Relaxed structures from a DFT study of Ti substituting for Al at the coincidence interface of Al3Sc(111) with O-terminated α-quartz SiO2(0001)

They can include metastable forms and reference structures, such as a clean host or a free molecule. Learned potentials proposed many of the starting structures, and made any amorphous part.

A slab (Al59O48Sc20Si20Ti, net moment 4.3 μB), relaxed in r2SCAN with the first 24 atoms held:
148
Lattice="8.6688 5.0049 0 -8.6688 5.0049 0 0 0 38.53" pbc="T T F"
Si -1.861 3.516 15.063
Si -6.321 6.066 15.087
Si 2.376 6.011 15.206
Si -1.43 8.113 15.268
O 2.099 2.583 15.479
O -2.145 4.993 15.578
O 1.904 7.372 15.944
O 7.324 4.431 16.205
O -1.459 2.54 16.318
O -6.461 5.19 16.513
O -0.917 7.055 16.489
O 2.559 5.065 16.567
Al 2.22 3.282 17.142
Al -2.137 5.674 17.226
Al 2.312 8.431 17.369
Sc 6.624 5.895 17.591
Al -0.446 3.307 17.721
Sc 0.767 5.935 17.681
Al -0.732 8.459 17.805
Al 0.95 0.931 17.948
Al -3.807 3.241 17.94
Al 5.022 3.236 17.925
Al 3.835 5.717 17.895
Sc -4.898 5.806 17.953
O -3.621 6.886 6.5
O 5.613 6.52 6.591
O 0.32 4.587 6.688
O 1.13 9.073 6.747
O 3.015 3.182 7.551
O 6.411 5.555 7.609
O 1.833 8.016 7.745
Si -4.37 7.157 7.884
O 1.749 2.619 8.003
Si 0.68 3.915 8.088
Si 5.179 6.471 8.149
Si 0.673 9.011 8.296
O 3.819 5.8 8.625
O -4.994 5.878 8.666
O -0.741 8.432 8.749
O -0.55 3.215 8.884
O -3.353 7.87 8.942
O 1.306 5.026 9.097
O -3.138 2.671 9.157
O -7.523 5.138 9.35
Si 2.668 5.577 9.723
Si -2.024 8.302 9.71
Si -6.057 5.649 9.84
Si -1.786 3.174 9.89
O 2.304 6.988 10.438
O -2.107 4.619 10.539
O 6.355 4.72 10.456
O 2.457 1.958 10.776
O -5.457 4.48 10.801
O 3.227 4.53 10.848
O -1.651 7.219 10.862
O -1.45 2.135 11.103
Si 2.853 8.082 11.474
Si 6.971 5.641 11.628
Si -1.725 5.784 11.573
Si 2.834 3.215 11.694
O 8.357 4.976 12.12
O 4.176 7.496 12.188
O -0.291 5.449 12.253
O 1.541 3.552 12.6
O 1.724 8.306 12.619
O 4.067 2.841 12.694
O -2.841 5.86 12.759
O 5.951 5.702 12.912
Si 0.579 9.247 13.227
Si 0.431 4.461 13.298
Si 4.848 6.76 13.435
Si -3.778 6.827 13.636
O -0.648 3.489 14
O -7.425 5.407 14.133
O -0.359 8.246 14.097
O 3.714 5.997 14.337
O -3.177 2.853 14.414
O 1.112 5.4 14.445
O -4.817 5.902 14.501
O -2.872 7.712 14.687
Sc -2.069 4.224 19.995
Al 2.331 6.655 20.022
Sc 0.825 9.114 20.046
Al -0.651 1.692 20.105
Al 0.845 4.216 20.102
Al 6.564 4.192 20.08
Al -0.624 6.667 20.103
Al 2.266 1.638 20.178
Al -4.954 4.17 20.239
Al -3.532 6.698 20.224
Al 5.188 6.651 20.174
Sc 3.683 4.129 20.252
Al -2.068 2.507 22.465
Sc 0.822 2.508 22.482
Al 3.712 2.48 22.539
Al -6.418 4.99 22.503
Al -3.507 4.983 22.504
Al -0.633 5.008 22.458
Al 2.241 5.01 22.502
Al 5.155 5.01 22.532
Al 8.048 5.012 22.476
Sc -2.063 7.525 22.487
Al 0.814 7.502 22.474
Sc 3.695 7.482 22.513
Al 0.813 0.836 24.848
Al -0.627 3.34 24.843
Al -3.525 3.334 24.854
Al 2.253 3.338 24.87
Al 5.154 3.337 24.865
Sc -4.967 5.833 24.868
Sc 0.816 5.846 24.851
Al 3.702 5.841 24.88
Sc 6.596 5.841 24.855
Al -2.07 5.851 24.85
Al -0.621 8.347 24.854
Al 2.254 8.338 24.869
Al -0.631 1.681 27.214
Al 2.259 1.665 27.228
Al -4.972 4.171 27.223
Sc -2.076 4.176 27.165
Al 0.809 4.194 27.246
Sc 3.699 4.163 27.231
Al 6.595 4.18 27.229
Al -3.513 6.675 27.21
Al -0.625 6.668 27.239
Al 5.144 6.668 27.234
Sc 0.809 9.174 27.234
Al 2.253 6.666 27.261
Al -2.059 2.564 29.547
Al -3.466 5.011 29.532
Sc 0.811 2.49 29.566
Al 3.723 2.494 29.588
Al -6.446 4.963 29.63
Al -0.628 5.022 29.65
Al 8.024 5.049 29.592
Sc -2.096 7.535 29.583
Sc 3.713 7.536 29.62
Al 2.215 5.001 29.737
Al 5.048 5.035 29.678
Al 0.789 7.447 29.798
Al 2.432 3.259 31.924
Sc -4.806 5.74 31.855
Sc 6.55 6.024 31.895
Al -0.624 8.556 31.925
Al 0.908 0.795 31.985
Al 5.104 3.54 31.999
Ti 3.503 5.913 32.041
Al 2.136 8.421 32.01
